Relaxed point defects in CsSn2Br5 (I4/mcm)

Each is one defect in a periodic cell, named by the atoms that it adds and removes. Nearby atoms may have rearranged, and its site needn't be the most stable one. Unless it was free, the lattice is the bulk crystal's, which may come from another functional.

One interstitial H atom (Br30Cs6HSn12, charge +1), loosely relaxed in r2SCAN+rVV10:
49
Lattice="4.2214 4.2214 7.5813 -8.4429 8.4429 0 -12.6643 -4.2214 7.5813" pbc="T T T"
Br -2.787 1.43 1.962
Br -7.06 2.946 1.967
Br -9.731 5.581 1.986
Br -5.594 7.081 1.979
Cs -8.426 0.087 3.827
Cs -4.224 4.226 3.821
Cs -12.653 4.298 3.832
Cs -8.453 8.429 3.843
Br -1.335 2.921 5.643
Br -15.603 5.614 5.64
Br -2.895 7.109 5.615
Br -5.542 9.761 5.624
Br -5.546 1.379 5.685
Br -9.807 2.901 5.688
Br -7.148 5.539 5.657
Br -11.332 7.161 5.682
Sn -9.988 -2.896 7.518
Sn -11.313 1.558 7.516
Sn -2.713 1.55 7.646
Sn -15.441 2.6 7.576
Br -4.173 4.282 7.631
Sn -1.644 5.635 7.586
Sn -10.069 5.749 7.64
Sn -5.833 6.897 7.616
Sn -14.309 6.982 7.618
Br -8.414 8.507 7.63
Sn -2.608 9.763 7.619
Sn -6.937 11.025 7.606
Br -8.405 0.065 7.681
Sn -6.985 2.62 7.656
Br -12.627 4.236 7.656
Sn -13.802 -1.492 7.838
Br -11.434 -1.37 9.549
Br -15.641 5.513 9.534
Br -13.993 1.283 9.554
Br -5.484 1.392 9.605
Br -1.311 2.956 9.59
Br -7.147 5.565 9.616
Br -11.323 7.204 9.596
Br -9.909 2.786 9.8
Cs -8.312 -0.102 11.375
H -10.673 2.026 11.442
Cs -12.796 4.407 11.363
Br -11.265 1.444 12.761
Br -7.032 2.92 13.203
Br -9.687 5.606 13.196
Br -13.977 7.201 13.253
Br -8.454 0.087 15.092
Br -12.661 4.297 15.088

One interstitial H atom (Br30Cs6HSn12, charge -1), relaxed in r2SCAN+rVV10:
49
Lattice="4.2214 4.2214 7.5813 -8.4429 8.4429 0 -12.6643 -4.2214 7.5813" pbc="T T T"
Br -2.877 1.377 1.927
Br -7.14 2.788 1.984
Br -9.715 5.674 1.969
Br -5.585 7.089 2.02
Cs -4.255 4.12 3.811
Cs -12.68 4.479 3.831
Cs -8.374 8.553 3.765
Br -5.066 0.701 5.241
Br -1.293 2.865 5.579
Br -15.58 5.503 5.641
Br -2.925 7.028 5.584
Br -5.534 9.876 5.595
Br -10.855 6.938 5.75
Br -9.807 3.071 5.803
Br -7.148 5.629 5.758
Sn -6.809 2.606 6.956
Br -8.41 0.049 7.415
Sn -2.621 0.819 7.408
Sn -10.043 -2.562 7.492
Sn -14.451 -1.324 7.523
Sn -15.42 3.043 7.48
Sn -1.522 5.547 7.519
Br -12.584 -4.131 7.571
Br -12.792 4.223 7.619
Br -4.295 4.28 7.563
Sn -14.224 7.16 7.63
Br -0.057 8.394 7.584
Sn -2.898 10.193 7.605
Sn -7.159 11.101 7.574
Br -8.295 8.54 7.659
Sn -11.609 1.59 7.755
Sn -9.211 5.089 7.804
Sn -5.389 6.94 7.754
H -7.846 3.721 8.135
Br -5.697 1.411 9.256
Br -1.321 2.914 9.402
Br -11.337 -1.151 9.483
Br -14.036 1.41 9.532
Br -15.647 5.669 9.56
Br -11.428 7.306 9.572
Br -10.143 2.788 9.74
Br -6.868 5.904 9.859
Cs -4.128 4.074 11.309
Cs -8.449 0.075 11.351
Cs -12.839 4.375 11.396
Br -7.139 2.988 13.091
Br -9.904 5.738 13.118
Br -11.417 1.383 13.152
Br -14.026 7.196 13.205

One interstitial H atom (Br30Cs6HSn12, atomic moments summing to 0.7 μB), loosely relaxed in r2SCAN+rVV10:
49
Lattice="4.2214 4.2214 7.5813 -8.4429 8.4429 0 -12.6643 -4.2214 7.5813" pbc="T T T"
Br -2.92 1.369 1.947
Br -9.73 5.638 1.913
Br -5.598 7.122 1.982
Cs -8.375 0.013 3.806
Cs -4.263 4.219 3.776
Cs -12.653 4.313 3.802
Cs -8.44 8.545 3.763
Br -5.311 1.135 5.395
Br -1.334 2.883 5.638
Br -15.553 5.561 5.633
Br -7.194 5.617 5.632
Br -2.88 7.063 5.555
Br -5.541 9.886 5.568
Br -9.85 2.984 5.691
Br -11.027 6.908 5.663
Sn -6.727 2.535 7.395
Sn -9.437 5.257 7.405
Sn -10.091 -2.686 7.52
Br -8.318 0.121 7.531
Sn -15.377 2.917 7.528
Br -4.32 4.248 7.525
Sn -1.433 5.704 7.468
Sn -7.111 11.099 7.518
Br -12.609 -4.134 7.563
Sn -14.399 -1.342 7.561
Br -12.767 4.213 7.608
Sn -14.186 6.965 7.596
Br -0.046 8.413 7.584
Br -8.339 8.53 7.584
Sn -2.891 10.147 7.591
Sn -2.557 1.056 7.656
Sn -11.46 1.524 7.748
Sn -5.45 6.885 7.722
H -7.985 3.79 8.008
Br -11.331 -1.188 9.502
Br -14.033 1.394 9.537
Br -5.551 1.402 9.525
Br -1.384 2.82 9.52
Br -15.597 5.631 9.541
Br -2.953 7.071 9.484
Br -11.223 7.166 9.5
Br -10.053 2.787 9.699
Br -6.924 5.782 9.733
Cs -8.458 0.072 11.367
Cs -12.749 4.387 11.368
Br -7.108 2.983 13.145
Br -11.412 1.396 13.17
Br -9.873 5.644 13.161
Br -14.023 7.201 13.201
